Relaxed surfaces of Mg2As2O7 (C2/m)

Miller indices refer to the conventional cell with roughly a = 6.6 Å, b = 8.5 Å, c = 4.7 Å, beta = 103.5°. A slab's termination, or an adsorbate's site, needn't be the most stable one. Unless it was free, the lattice is the bulk crystal's, which may come from another functional.

A (31-2) slab (12 As, 12 Mg and 42 O atoms), relaxed in r2SCAN with the first 24 atoms held:
66
Lattice="6.669 0 0 0.4405 11.1301 0 0 0 24.6384" pbc="T T F"
O 1.317 9.674 10.475
O 6.524 3.251 10.662
Mg 6.224 5.267 10.899
O 1.583 5.726 11.018
O 4.736 1.179 11.236
As 2.874 4.682 11.269
O 4.749 8.868 11.444
As 6.183 1.923 11.618
O 4.321 5.426 11.652
O 0.805 0.879 11.87
Mg 2.833 1.338 11.988
O 2.533 3.355 12.226
O 1.511 8.062 12.413
Mg 1.211 10.078 12.65
O 3.239 10.537 12.768
O 6.392 5.99 12.987
As 4.53 9.493 13.02
O 5.964 2.549 13.195
As 1.17 6.734 13.369
O 5.977 10.237 13.403
O 2.461 5.69 13.621
Mg 4.489 6.149 13.739
O 4.189 8.166 13.977
O 2.727 1.743 14.164
O 3.53 4.774 7.187
O 5.289 7.074 7.237
Mg 3.348 6.633 7.643
O 1.725 2.796 7.858
O 2.107 10.129 7.896
O 1.402 6.921 7.993
As 3.224 3.429 8.102
O 4.543 2.36 8.158
As 6.496 6.448 8.159
Mg 6.586 2.803 8.629
O 6.293 4.917 8.788
O 5.221 9.767 8.874
Mg 4.507 0.589 9.244
O 6.59 0.855 9.189
As 1.717 10.885 9.287
O 3.534 7.534 9.469
O 3.338 4.034 9.759
O 6.214 7.302 9.831
As 4.874 8.488 9.801
O 2.614 0.642 9.922
Mg 1.688 7.789 10.32
Mg 2.356 3.628 14.318
O 1.43 10.774 14.716
As 5.839 2.928 14.838
O 4.499 4.115 14.808
O 0.706 7.383 14.88
O 0.51 3.882 15.169
As 2.327 0.531 15.351
O 4.123 10.561 15.45
Mg 6.206 10.827 15.394
O 5.492 1.65 15.764
O 4.42 6.5 15.85
Mg 4.127 8.613 16.009
As 4.217 4.968 16.479
As 0.82 7.988 16.536
O 6.169 9.056 16.481
O 2.642 4.496 16.645
O 1.937 1.288 16.742
O 2.319 8.621 16.78
Mg 0.696 4.783 16.996
O 5.424 4.342 17.401
O 0.514 6.642 17.451

A (111) slab (8 As, 8 Mg and 28 O atoms), relaxed in r2SCAN with the first 20 atoms held:
44
Lattice="5.3809 0 0 0.7028 7.6492 0 0 0 26.1417" pbc="T T F"
O 1.903 0.447 10.795
Mg 3.982 6.364 10.895
As 4.039 3.073 11.063
O 5.019 4.424 11.154
O 5.043 1.758 11.492
O 5.77 6.741 11.83
As 0.667 0.442 11.921
Mg 1.426 4.801 12.089
O 2.803 3.069 12.189
O 2.909 6.145 12.667
O 1.122 0.887 13.475
O 1.228 3.963 13.952
Mg 2.605 2.231 14.053
As 3.364 6.589 14.221
O 3.641 0.29 14.312
O 4.368 5.274 14.65
O 4.393 2.608 14.988
As 5.373 3.958 15.078
Mg 5.429 0.667 15.247
O 2.128 6.584 15.347
O 3.904 1.234 7.201
O 3.027 4.583 7.449
Mg 4.488 3.272 7.885
O 1.725 6.99 7.935
As 5.04 0.453 8.188
O 5.737 4.682 8.239
O 0.636 1.794 8.525
As 1.89 5.215 8.464
Mg 2.421 1.067 8.951
O 4.698 7.409 9.304
O 3.476 2.703 9.534
O 2.387 5.318 10.086
O 1.644 1.713 16.055
O 0.555 4.328 16.608
O 5.417 7.272 16.838
Mg 1.61 5.964 17.19
O 3.395 5.237 17.617
As 2.141 1.816 17.678
O 3.675 2.35 17.902
As 4.372 6.579 17.954
O 2.306 0.041 18.207
Mg 4.924 3.76 18.257
O 1.004 2.449 18.693
O 5.508 5.797 18.941

A (021) slab (8 As, 8 Mg and 28 O atoms), relaxed in r2SCAN with the first 20 atoms held:
44
Lattice="6.5636 0 0 2.1751 6.3043 0 0 0 27.6276" pbc="T T F"
O 3.618 0.939 11.535
As 1.094 1.373 11.934
Mg 5.457 5.213 11.861
O 4.154 3.65 12.127
O 6.01 1.71 12.243
O 3.478 6.075 12.36
As 4.363 2.047 12.553
Mg 2.175 4.511 12.626
O 1.839 2.481 12.952
O 6.76 5.081 13.442
O 4.154 1.758 14.186
O 2.511 4.359 14.676
Mg 2.175 2.329 15.002
As 6.551 4.793 15.074
O 0.872 0.765 15.267
O 4.904 5.13 15.384
O 6.76 3.19 15.501
As 3.256 5.467 15.694
Mg 5.457 1.627 15.767
O 7.296 5.901 16.092
O 3.985 4.922 7.246
O 7.046 3.738 8.438
As 4.152 4.401 8.76
Mg 6.308 2.004 9.043
O 5.305 0.229 9.053
O 4.448 2.726 9.075
As 7.608 4.89 9.493
Mg 3.403 1.047 9.563
O 2.729 4.598 9.753
O 5.147 5.381 9.752
O 1.309 1.622 10.27
O 7.263 4.625 11.126
O 3.651 2.215 16.502
O 3.041 5.218 17.358
O 5.767 1.459 17.876
O 1.621 2.242 17.874
As 3.306 1.95 18.135
Mg 7.511 5.793 18.065
O 3.433 0.306 18.575
O 6.466 4.114 18.553
Mg 4.606 4.836 18.584
As 6.762 2.439 18.867
O 3.868 3.102 19.19
O 6.929 1.918 20.382

A (001) slab (6 As, 6 Mg and 21 O atoms), relaxed in r2SCAN:
33
Lattice="5.3809 0 0 -1.3778 5.2015 0 0 0 28.2501" pbc="T T F"
O 2.013 0.359 7.995
O -0.386 1.896 8.089
Mg 0.079 3.758 8.106
O 1.893 2.911 8.6
As 0.943 1.271 8.874
O 3.95 4.536 9.121
As 2.791 3.609 9.917
O 1.012 1.398 10.557
O 3.609 2.477 10.844
O 1.596 4.35 10.807
Mg 2.593 0.828 11.785
Mg -0.004 2.656 11.852
O -0.166 4.502 12.741
O 4.38 1.034 12.812
O 1.514 2.011 13.087
As 3.993 5.187 13.656
O 2.991 3.886 14.125
As 1.988 2.585 14.594
O 0.464 0.559 15.163
O 2.979 1.536 15.438
O 0.766 3.27 15.509
Mg 0.604 5.116 16.398
Mg 4.766 1.743 16.465
O 3.75 0.094 17.406
O 4.386 3.422 17.443
O 0.967 1.172 17.693
As 3.19 4.163 18.333
O 2.032 3.235 19.129
As 1.035 1.299 19.376
O 4.088 4.861 19.65
Mg 0.521 4.014 20.144
O 2.364 0.674 20.161
O -0.035 2.212 20.255

A (010) slab (6 As, 6 Mg and 21 O atoms), relaxed in r2SCAN:
33
Lattice="4.7734 0 0 1.5218 6.3848 0 0 0 26.0741" pbc="T T F"
O 1.418 1.383 7.272
O 4.877 5.002 7.272
Mg 0 0 7.474
O 3.148 3.192 8.096
As 2.315 1.756 8.624
As 3.98 4.629 8.624
O 3.65 0.76 8.895
O 2.645 5.625 8.895
O 1.456 1.87 10.053
O 4.839 4.515 10.053
Mg 0 0 10.417
Mg 0.761 3.192 11.402
O 4.174 1.485 11.654
O 2.121 4.9 11.654
O 2.387 0 13.037
As 3.235 1.496 13.037
O 1.938 2.564 13.037
O 4.357 3.821 13.037
As 3.06 4.889 13.037
O 4.174 1.485 14.42
O 2.121 4.9 14.42
Mg 0.761 3.192 14.672
Mg 0 0 15.658
O 1.456 1.87 16.021
O 4.839 4.515 16.021
O 3.65 0.76 17.179
O 2.645 5.625 17.179
As 2.315 1.756 17.45
As 3.98 4.629 17.45
O 3.148 3.192 17.978
Mg 0 0 18.6
O 1.418 1.383 18.802
O 4.877 5.002 18.802

A (132) slab (14 As, 14 Mg and 49 O atoms), relaxed in r2SCAN with the first 33 atoms held:
77
Lattice="7.6814 0 0 3.2576 10.2227 0 0 0 24.7821" pbc="T T F"
O 0.933 0.374 10.497
O 1.296 3.071 10.494
O 3.131 7.162 10.47
Mg 2.77 1.605 10.625
O 5.962 0.015 10.736
As 7.18 1.214 10.675
Mg 4.73 8.648 10.847
As 8.001 9.039 10.797
O 4.369 3.091 11.002
O 6.203 7.182 10.978
O 6.567 9.879 10.975
O 7.062 2.035 12.125
O 8.486 8.168 12.149
O 8.122 5.471 12.152
As 6.688 6.31 12.33
Mg 2.278 6.701 12.28
O 5.47 5.111 12.391
Mg 8.661 3.521 12.502
As 4.251 3.913 12.452
O 2.453 2.055 12.633
O 2.817 4.752 12.63
O 3.877 8.187 12.657
O 4.372 0.344 13.807
O 4.736 3.041 13.804
O 6.57 7.132 13.78
Mg 6.209 1.575 13.935
As 2.938 1.184 13.985
O 4.977 10.208 14.046
As 3.759 9.009 14.108
Mg 8.169 8.618 14.157
O 7.808 3.061 14.312
O 9.643 7.152 14.289
O 10.006 9.848 14.285
O 3.229 0.511 6.811
O 4.135 9.826 6.79
O 6.771 8.092 6.864
O 5.362 2.654 7.031
As 5.59 9.231 7.341
O 5.818 0.108 7.495
Mg 7.529 1.285 7.474
Mg 8.744 8.411 7.541
As 4.574 1.288 7.571
O 1.039 2.866 7.71
O 2.605 7.237 7.687
O 4.723 5.662 8.775
O 5.288 8.556 8.865
O 3.923 1.781 9.02
As 8.576 3.854 9.039
O 2.291 4.889 9
As 3.19 6.365 8.969
Mg 6.431 6.779 9.008
Mg 5.263 3.599 9.104
O 7.177 4.809 9.086
O 6.748 2.067 9.299
O 8.096 8.126 9.383
O 2.843 2.097 15.399
O 4.192 8.156 15.483
O 3.762 5.414 15.696
As 2.363 6.369 15.743
Mg 5.676 6.624 15.678
Mg 4.508 3.443 15.774
As 7.749 3.857 15.813
O 8.648 5.334 15.782
O 7.016 8.442 15.762
O 5.651 1.667 15.917
O 6.216 4.56 16.007
O 8.334 2.986 17.095
O 9.9 7.357 17.072
Mg 2.195 1.812 17.241
As 6.365 8.935 17.211
Mg 3.41 8.938 17.308
O 5.121 10.115 17.287
As 5.349 0.992 17.441
O 5.577 7.569 17.751
O 4.168 2.131 17.918
O 6.804 0.397 17.992
O 7.71 9.712 17.971

A (11-1) slab (6 As, 6 Mg and 21 O atoms), relaxed in r2SCAN with the first 11 atoms held:
33
Lattice="5.3809 0 0 -2.0528 6.3452 0 0 0 27.1734" pbc="T T F"
O 1.228 3.634 12.214
As -0.008 4.755 12.319
O 5.019 0.804 12.401
Mg 1.426 1.698 12.867
O 0.447 6.259 12.913
O -1.012 4.2 13.587
Mg 3.982 0.357 14.307
O 2.909 2.142 14.261
O 0.389 1.251 14.773
As 3.364 3.646 14.854
O 2.128 4.767 14.959
O -0.204 2.273 7.207
As 0.732 2.051 8.498
O 1.703 0.702 8.679
O 1.422 3.561 9.027
Mg 0.27 5.288 9.182
O -0.363 1.99 9.956
O 1.778 5.8 10.349
Mg 2.57 3.859 10.645
O -0.922 4.765 10.896
As 4.129 0.989 10.997
O 2.777 1.953 11.245
O 2.632 0.103 15.928
As 1.28 1.067 16.176
O -1.103 3.635 16.277
Mg 0.786 4.541 16.528
O 1.578 2.6 16.824
O 0.391 0.066 17.217
Mg 3.086 3.113 17.992
O 1.934 4.84 18.147
O 3.705 1.353 18.494
As 4.677 0.005 18.676
O -1.821 6.128 19.966
